Relaxed crystal structures

Sc2Ti5O13 (Cmcm), relaxed in r2SCAN:
{"group": "Cmcm", "cell": {"a": 3.775, "b": 10.278, "c": 24.485}, "sites": [["Sc", "8f", 0, 0.7255, 0.1705], ["Ti", "8f", 0, 0.858, 0.0196], ["Ti", "8f", 0, 0.0074, 0.1237], ["Ti", "4c", 0, 0.0465, 0.25], ["O", "8f", 0, 0.0403, 0.0466], ["O", "8f", 0, 0.3189, 0.0141], ["O", "8f", 0, 0.8326, 0.0986], ["O", "8f", 0, 0.9169, 0.197], ["O", "8f", 0, 0.1633, 0.1793], ["O", "8f", 0, 0.5481, 0.1264], ["O", "4c", 0, 0.6102, 0.25]]}

Sc3Ti5SbO16 (C2/m), relaxed in r2SCAN:
{"group": "C2/m", "cell": {"a": 10.075, "b": 3.807, "c": 32.798, "beta": 93.65}, "sites": [["Ti", "4i", 0.8594, 0, 0.0154], ["Ti", "4i", 0.0335, 0, 0.0927], ["Ti", "4i", 0.7638, 0, 0.1282], ["Ti", "4i", 0.0784, 0, 0.2874], ["Ti", "4i", 0.0984, 0, 0.4071], ["Sc", "4i", 0.1121, 0, 0.1896], ["Sc", "4i", 0.7998, 0, 0.2486], ["Sc", "4i", 0.7609, 0, 0.3479], ["Sb", "4i", 0.843, 0, 0.4507], ["O", "4i", 0.0487, 0, 0.0352], ["O", "4i", 0.3227, 0, 0.0109], ["O", "4i", 0.846, 0, 0.074], ["O", "4i", 0.945, 0, 0.1445], ["O", "4i", 0.2147, 0, 0.1275], ["O", "4i", 0.5791, 0, 0.097], ["O", "4i", 0.693, 0, 0.1823], ["O", "4i", 0.9836, 0, 0.2313], ["O", "4i", 0.2358, 0, 0.2428], ["O", "4i", 0.9098, 0, 0.3039], ["O", "4i", 0.6288, 0, 0.2869], ["O", "4i", 0.1841, 0, 0.3391], ["O", "4i", 0.9118, 0, 0.3908], ["O", "4i", 0.6317, 0, 0.3957], ["O", "4i", 0.045, 0, 0.4583], ["O", "4i", 0.2868, 0, 0.4279]]}

Sc3Ti5SbO16 (C2/m), no spin, relaxed in r2SCAN:
{"group": "C2/m", "cell": {"a": 10.207, "b": 3.821, "c": 32.22, "beta": 93.87}, "sites": [["Ti", "4i", 0.8596, 0, 0.0145], ["Ti", "4i", 0.025, 0, 0.0942], ["Sc", "4i", 0.7489, 0, 0.1291], ["Sc", "4i", 0.0715, 0, 0.2891], ["Ti", "4i", 0.1031, 0, 0.4055], ["Ti", "4i", 0.0855, 0, 0.1901], ["Sc", "4i", 0.7792, 0, 0.2479], ["Ti", "4i", 0.764, 0, 0.3469], ["Sb", "4i", 0.8435, 0, 0.4522], ["O", "4i", 0.0482, 0, 0.0357], ["O", "4i", 0.3222, 0, 0.0103], ["O", "4i", 0.8453, 0, 0.0745], ["O", "4i", 0.9456, 0, 0.1497], ["O", "4i", 0.1907, 0, 0.136], ["O", "4i", 0.5636, 0, 0.0963], ["O", "4i", 0.6467, 0, 0.1899], ["O", "4i", 0.9662, 0, 0.2307], ["O", "4i", 0.2188, 0, 0.2419], ["O", "4i", 0.8853, 0, 0.3072], ["O", "4i", 0.6331, 0, 0.2942], ["O", "4i", 0.2036, 0, 0.3464], ["O", "4i", 0.8998, 0, 0.3897], ["O", "4i", 0.6277, 0, 0.3936], ["O", "4i", 0.0406, 0, 0.4569], ["O", "4i", 0.2794, 0, 0.4309]]}

BiSc3Ti5O16 (C2/m), relaxed in r2SCAN:
{"group": "C2/m", "cell": {"a": 10.214, "b": 3.831, "c": 32.056, "beta": 94.38}, "sites": [["Ti", "4i", 0.8597, 0, 0.0145], ["Ti", "4i", 0.0275, 0, 0.0946], ["Sc", "4i", 0.7519, 0, 0.1296], ["Sc", "4i", 0.08, 0, 0.2904], ["Ti", "4i", 0.1099, 0, 0.4058], ["Ti", "4i", 0.0906, 0, 0.191], ["Sc", "4i", 0.7858, 0, 0.249], ["Ti", "4i", 0.7761, 0, 0.349], ["Bi", "4i", 0.8498, 0, 0.4592], ["O", "4i", 0.0492, 0, 0.0359], ["O", "4i", 0.3225, 0, 0.0103], ["O", "4i", 0.8472, 0, 0.0748], ["O", "4i", 0.9494, 0, 0.1504], ["O", "4i", 0.1943, 0, 0.1366], ["O", "4i", 0.5659, 0, 0.0968], ["O", "4i", 0.6517, 0, 0.1907], ["O", "4i", 0.9727, 0, 0.2318], ["O", "4i", 0.2255, 0, 0.2431], ["O", "4i", 0.8935, 0, 0.3082], ["O", "4i", 0.6417, 0, 0.2959], ["O", "4i", 0.2137, 0, 0.3487], ["O", "4i", 0.9154, 0, 0.3905], ["O", "4i", 0.6362, 0, 0.3949], ["O", "4i", 0.0573, 0, 0.4604], ["O", "4i", 0.2857, 0, 0.433]]}

Sc2TiO5 (Cmcm), no spin, relaxed in r2SCAN:
{"group": "Cmcm", "cell": {"a": 3.872, "b": 10.256, "c": 10.063}, "sites": [["Ti", "4c", 0, 0.1779, 0.25], ["Sc", "8f", 0, 0.142, 0.5649], ["O", "4c", 0, 0.7367, 0.25], ["O", "8f", 0, 0.0488, 0.1205], ["O", "8f", 0, 0.2993, 0.0838]]}

Sc4Ti4TeO16 (P-1), relaxed in r2SCAN:
{"group": "P-1", "cell": {"a": 5.491, "b": 3.894, "c": 31.607, "alpha": 92.8, "beta": 94.25, "gamma": 111.22}, "sites": [["Ti", "2i", 0.718, 0.8775, 0.0142], ["Ti", "2i", 0.0659, 0.0378, 0.0956], ["Ti", "2i", 0.2079, 0.1878, 0.1928], ["Ti", "2i", 0.5692, 0.9329, 0.3514], ["Sc", "2i", 0.5183, 0.8129, 0.1309], ["Sc", "2i", 0.602, 0.9055, 0.2517], ["Sc", "2i", 0.192, 0.2135, 0.2929], ["Sc", "2i", 0.261, 0.2906, 0.4084], ["Te", "2i", 0.7549, 1.0217, 0.4591], ["O", "2i", 0.1039, 0.075, 0.0364], ["O", "2i", 0.6465, 0.3257, 0.0099], ["O", "2i", 0.7015, 0.8689, 0.0752], ["O", "2i", 0.9177, 1.0194, 0.1519], ["O", "2i", 0.4061, 0.2591, 0.1377], ["O", "2i", 0.1411, 0.6155, 0.098], ["O", "2i", 0.3273, 0.7413, 0.1927], ["O", "2i", 0.9726, 1.0829, 0.2339], ["O", "2i", 0.483, 0.3424, 0.2453], ["O", "2i", 0.8273, 1.0421, 0.313], ["O", "2i", 0.3135, 0.7773, 0.2977], ["O", "2i", 0.47, 0.3762, 0.3496], ["O", "2i", 0.8438, 1.0912, 0.3989], ["O", "2i", 0.3277, 0.8215, 0.3963], ["O", "2i", 0.1268, 0.1932, 0.469], ["O", "2i", 0.6377, 0.5069, 0.4425]]}

BiSc3Ti5O16 (C2/m), relaxed in r2SCAN:
{"group": "C2/m", "cell": {"a": 10.317, "b": 3.808, "c": 32.759, "beta": 95.91}, "sites": [["Bi", "4i", 0.123, 0, 0.46], ["Sc", "4i", 0.012, 0, 0.7673], ["Sc", "4i", 0.223, 0, 0.6046], ["Sc", "4i", 0.3146, 0, 0.7046], ["Ti", "4i", 0.0316, 0, 0.3547], ["Ti", "4i", 0.1839, 0, 0.8794], ["Ti", "4i", 0.2991, 0, 0.7988], ["Ti", "4i", 0.3532, 0, 0.987], ["Ti", "4i", 0.477, 0, 0.9056], ["O", "4i", 0.013, 0, 0.9014], ["O", "4i", 0.03, 0, 0.5888], ["O", "4i", 0.1104, 0, 0.3032], ["O", "4i", 0.1337, 0, 0.8201], ["O", "4i", 0.1418, 0, 0.6606], ["O", "4i", 0.161, 0, 0.2034], ["O", "4i", 0.1817, 0, 0.0087], ["O", "4i", 0.1896, 0, 0.7461], ["O", "4i", 0.2132, 0, 0.4017], ["O", "4i", 0.2708, 0, 0.5411], ["O", "4i", 0.3042, 0, 0.9284], ["O", "4i", 0.3515, 0, 0.1167], ["O", "4i", 0.3569, 0, 0.8571], ["O", "4i", 0.4134, 0, 0.6437], ["O", "4i", 0.4458, 0, 0.758], ["O", "4i", 0.4742, 0, 0.0358]]}

BiSc3Ti5O16 (C2/m), no spin, relaxed in r2SCAN:
{"group": "C2/m", "cell": {"a": 10.365, "b": 3.815, "c": 32.545, "beta": 96.85}, "sites": [["Bi", "4i", 0.121, 0, 0.4603], ["Sc", "4i", 0.0004, 0, 0.7644], ["Sc", "4i", 0.2245, 0, 0.6051], ["Ti", "4i", 0.3, 0, 0.7035], ["Sc", "4i", 0.0384, 0, 0.3538], ["Ti", "4i", 0.1788, 0, 0.8781], ["Ti", "4i", 0.2956, 0, 0.7984], ["Ti", "4i", 0.3517, 0, 0.9866], ["Ti", "4i", 0.4752, 0, 0.9054], ["O", "4i", 0.0107, 0, 0.9007], ["O", "4i", 0.0338, 0, 0.5889], ["O", "4i", 0.1387, 0, 0.2963], ["O", "4i", 0.1298, 0, 0.8183], ["O", "4i", 0.1566, 0, 0.6637], ["O", "4i", 0.1647, 0, 0.2036], ["O", "4i", 0.1825, 0, 0.0086], ["O", "4i", 0.1846, 0, 0.7437], ["O", "4i", 0.2118, 0, 0.4018], ["O", "4i", 0.2748, 0, 0.5415], ["O", "4i", 0.302, 0, 0.9278], ["O", "4i", 0.3562, 0, 0.1177], ["O", "4i", 0.3521, 0, 0.8566], ["O", "4i", 0.4003, 0, 0.6516], ["O", "4i", 0.4367, 0, 0.7571], ["O", "4i", 0.4759, 0, 0.0359]]}

BiSc4Ti3NbO16 (P-1), relaxed in r2SCAN:
{"group": "P-1", "cell": {"a": 5.543, "b": 3.886, "c": 31.794, "alpha": 93.45, "beta": 93.26, "gamma": 110.73}, "sites": [["Sc", "2i", 0.7267, 0.8744, 0.0206], ["Sc", "2i", 0.7868, 0.9623, 0.1377], ["Sc", "2i", 0.3773, 0.2763, 0.179], ["Sc", "2i", 0.4478, 0.3714, 0.297], ["Ti", "2i", 0.3952, 0.2368, 0.0792], ["Ti", "2i", 0.7711, 1.0007, 0.2376], ["Ti", "2i", 0.891, 1.1438, 0.336], ["Nb", "2i", 0.2721, 0.319, 0.4135], ["Bi", "2i", 0.7406, 1.0988, 0.4644], ["O", "2i", 0.1172, 0.0766, 0.0381], ["O", "2i", 0.6106, 0.3188, 0.0265], ["O", "2i", 0.5131, 0.7956, 0.0792], ["O", "2i", 0.1597, 0.1391, 0.1203], ["O", "2i", 0.6654, 0.3982, 0.1318], ["O", "2i", 0.0041, 0.0981, 0.1966], ["O", "2i", 0.4986, 0.8404, 0.1847], ["O", "2i", 0.6476, 0.442, 0.2376], ["O", "2i", 0.0465, 0.1634, 0.2784], ["O", "2i", 0.5636, 0.9271, 0.2926], ["O", "2i", 0.2607, 0.3191, 0.3515], ["O", "2i", 0.8124, 0.5655, 0.333], ["O", "2i", 0.89, 1.1381, 0.396], ["O", "2i", 0.318, 0.8617, 0.4162], ["O", "2i", 0.1548, 0.3119, 0.4716], ["O", "2i", 0.638, 0.5342, 0.4353]]}

PbSc3Ti4NbO16 (P-1), relaxed in r2SCAN:
{"group": "P-1", "cell": {"a": 5.493, "b": 3.837, "c": 33.897, "alpha": 93.27, "beta": 99.01, "gamma": 110.41}, "sites": [["Sc", "2i", 0.7412, 0.8805, 0.0201], ["Sc", "2i", 0.8712, 1.0017, 0.1344], ["Sc", "2i", 0.6389, 0.4949, 0.3518], ["Ti", "2i", 0.4454, 0.2626, 0.0755], ["Ti", "2i", 0.4793, 0.3031, 0.1679], ["Ti", "2i", 0.2687, 0.2619, 0.2451], ["Ti", "2i", 0.8742, 0.5744, 0.2729], ["Nb", "2i", 0.2407, 0.8144, 0.3873], ["Pb", "2i", 0.714, 0.5877, 0.4607], ["O", "2i", 0.1426, 0.091, 0.0363], ["O", "2i", 0.6274, 0.3264, 0.0254], ["O", "2i", 0.5682, 0.8219, 0.0758], ["O", "2i", 0.2311, 0.173, 0.1144], ["O", "2i", 0.7432, 0.4347, 0.1278], ["O", "2i", 0.1537, 0.163, 0.1869], ["O", "2i", 0.5539, 0.8629, 0.1658], ["O", "2i", 0.6232, 0.4291, 0.2241], ["O", "2i", 0.1981, 0.7231, 0.2487], ["O", "2i", 0.5383, 0.4126, 0.2913], ["O", "2i", 0.9544, 1.1138, 0.2709], ["O", "2i", 0.0029, 0.67, 0.3342], ["O", "2i", 0.5374, 0.9473, 0.3578], ["O", "2i", 0.9116, 0.6594, 0.4078], ["O", "2i", 0.3173, 0.3539, 0.3899], ["O", "2i", 0.4787, 0.9613, 0.4428]]}

PbBiSc5Ti11O32 (Cm), relaxed in r2SCAN:
{"group": "Cm", "cell": {"a": 10.214, "b": 3.812, "c": 32.452, "beta": 92.88}, "sites": [["Pb", "2a", 0, 0, 0], ["Bi", "2a", 0.2392, 0, 0.9163], ["Sc", "2a", 0.1719, 0, 0.5947], ["Sc", "2a", 0.1907, 0, 0.7106], ["Sc", "2a", 0.4349, 0, 0.4361], ["Sc", "2a", 0.4484, 0, 0.5541], ["Sc", "2a", 0.48, 0, 0.751], ["Ti", "2a", 0.1216, 0, 0.4964], ["Ti", "2a", 0.1315, 0, 0.2137], ["Ti", "2a", 0.1462, 0, 0.4011], ["Ti", "2a", 0.1696, 0, 0.8087], ["Ti", "2a", 0.2806, 0, 0.3223], ["Ti", "2a", 0.4997, 0, 0.6526], ["Ti", "2a", 0.4997, 0, 0.8662], ["Ti", "2a", 0.6942, 0, 0.0714], ["Ti", "2a", 0.8389, 0, 0.1843], ["Ti", "2a", 0.9829, 0, 0.1059], ["Ti", "2a", 0.9889, 0, 0.2934], ["O", "2a", 0.008, 0, 0.5489], ["O", "2a", 0.0196, 0, 0.1641], ["O", "2a", 0.0299, 0, 0.8554], ["O", "2a", 0.0419, 0, 0.7573], ["O", "2a", 0.06, 0, 0.6532], ["O", "2a", 0.1012, 0, 0.3437], ["O", "2a", 0.1514, 0, 0.0741], ["O", "2a", 0.1693, 0, 0.2724], ["O", "2a", 0.2464, 0, 0.4571], ["O", "2a", 0.2557, 0, 0.5374], ["O", "2a", 0.2927, 0, 0.7696], ["O", "2a", 0.3051, 0, 0.1896], ["O", "2a", 0.3069, 0, 0.8509], ["O", "2a", 0.3183, 0, 0.3822], ["O", "2a", 0.3649, 0, 0.6127], ["O", "2a", 0.3777, 0, 0.6937], ["O", "2a", 0.4476, 0, 0.9194], ["O", "2a", 0.4541, 0, 0.2988], ["O", "2a", 0.5256, 0, 0.1019], ["O", "2a", 0.5599, 0, 0.4968], ["O", "2a", 0.6081, 0, 0.404], ["O", "2a", 0.6089, 0, 0.8089], ["O", "2a", 0.613, 0, 0.6014], ["O", "2a", 0.6195, 0, 0.0167], ["O", "2a", 0.6298, 0, 0.7051], ["O", "2a", 0.6663, 0, 0.209], ["O", "2a", 0.6777, 0, 0.8918], ["O", "2a", 0.8045, 0, 0.126], ["O", "2a", 0.8157, 0, 0.3183], ["O", "2a", 0.8729, 0, 0.0548], ["O", "2a", 0.9521, 0, 0.2355], ["O", "2a", 0.996, 0, 0.4434]]}

Sc2Ti4GeO13 (Cm), relaxed in r2SCAN:
{"group": "Cm", "cell": {"a": 10.268, "b": 3.773, "c": 24.682, "beta": 101.38}, "sites": [["Sc", "2a", 0.8706, 0, 0.0269], ["Sc", "2a", 0.1265, 0, 0.9723], ["Sc", "2a", 0.9412, 0, 0.1853], ["Sc", "2a", 0.0559, 0, 0.8137], ["Ti", "2a", 0.2236, 0, 0.1043], ["Ti", "2a", 0.7733, 0, 0.895], ["Ti", "2a", 0.2459, 0, 0.2324], ["Ti", "2a", 0.7521, 0, 0.7671], ["Ti", "2a", 0.1392, 0, 0.3377], ["Ti", "2a", 0.8493, 0, 0.6616], ["Ti", "2a", 0.5459, 0, 0.6223], ["Ti", "2a", 0.6576, 0, 0.5153], ["Ge", "2a", 0.4414, 0, 0.3743], ["Ge", "2a", 0.3552, 0, 0.4794], ["O", "2a", 0.0709, 0, 0.0501], ["O", "2a", 0.9262, 0, 0.9491], ["O", "2a", 0.3121, 0, 0.0348], ["O", "2a", 0.6849, 0, 0.9643], ["O", "2a", 0.7865, 0, 0.1045], ["O", "2a", 0.2107, 0, 0.8947], ["O", "2a", 0.1193, 0, 0.1582], ["O", "2a", 0.878, 0, 0.8411], ["O", "2a", 0.375, 0, 0.1761], ["O", "2a", 0.6224, 0, 0.8232], ["O", "2a", 0.0825, 0, 0.2582], ["O", "2a", 0.9148, 0, 0.7411], ["O", "2a", 0.7843, 0, 0.229], ["O", "2a", 0.213, 0, 0.7698], ["O", "2a", 0.3125, 0, 0.3099], ["O", "2a", 0.6817, 0, 0.6892], ["O", "2a", 0.5972, 0, 0.3448], ["O", "2a", 0.383, 0, 0.6549], ["O", "2a", 0.2835, 0, 0.4031], ["O", "2a", 0.714, 0, 0.5935], ["O", "2a", 0.9752, 0, 0.3685], ["O", "2a", 0.0121, 0, 0.6297], ["O", "2a", 0.5125, 0, 0.4504], ["O", "2a", 0.4843, 0, 0.5442], ["O", "2a", 0.8222, 0, 0.4851], ["O", "2a", 0.1985, 0, 0.5078]]}
